Relaxed crystal structures

Eu(SCN)2 (C2/c), relaxed in r2SCAN:
{"group": "C2/c", "cell": {"a": 9.824, "b": 6.55, "c": 8.031, "beta": 90.61}, "sites": [["Eu", "4e", 0, 0.0932, 0.25], ["S", "8f", 0.2021, 0.5533, 0.8228], ["C", "8f", 0.1178, 0.361, 0.8963], ["N", "8f", 0.0581, 0.2183, 0.9479]]}

EuB2O4 (C2/c), relaxed in r2SCAN:
{"group": "C2/c", "cell": {"a": 12.481, "b": 4.325, "c": 6.51, "beta": 104.05}, "sites": [["Eu", "4e", 0, 0.2629, 0.25], ["B", "8f", 0.1943, 0.8326, 0.2102], ["O", "8f", 0.0909, 0.7364, 0.1387], ["O", "8f", 0.2107, 0.1527, 0.2394]]}

EuB2O4 (Aea2), relaxed in r2SCAN:
{"group": "Aea2", "cell": {"a": 12.047, "b": 6.548, "c": 4.33}, "sites": [["Eu", "4a", 0, 0, 0], ["B", "8b", 0.1943, 0.1243, 0.5709], ["O", "8b", 0.091, 0.155, 0.4747], ["O", "8b", 0.2109, 0.1048, 0.891]]}

EuB2O2S2 (C2/c), relaxed in r2SCAN:
{"group": "C2/c", "cell": {"a": 13.324, "b": 4.441, "c": 8.095, "beta": 92.09}, "sites": [["Eu", "4e", 0, 0.1828, 0.25], ["B", "8f", 0.2105, 0.7981, 0.2013], ["S", "8f", 0.1008, 0.6796, 0.0801], ["O", "8f", 0.2188, 0.1045, 0.2304]]}

Eu2GeS4 (P21), relaxed in r2SCAN:
{"group": "P2_1", "cell": {"a": 6.725, "b": 6.931, "c": 7.754, "beta": 93.7}, "sites": [["Eu", "2a", 0.7999, 0.28, 0.0482], ["Eu", "2a", 0.2374, 0.321, 0.5834], ["Ge", "2a", 0.3026, 0.2372, 0.1847], ["S", "2a", 0.5727, 0.2186, 0.365], ["S", "2a", 0.3857, 0.1804, 0.9201], ["S", "2a", 0.0851, 0.0112, 0.2568], ["S", "2a", 0.1326, 0.5048, 0.2348]]}

EuB2O4 (Fdd2), relaxed in r2SCAN:
{"group": "Fdd2", "cell": {"a": 23.756, "b": 7.676, "c": 3.841}, "sites": [["Eu", "8a", 0, 0, 0], ["B", "16b", 0.0967, 0.2272, 0.4883], ["O", "16b", 0.0447, 0.1644, 0.491], ["O", "16b", 0.1048, 0.8969, 0.1151]]}
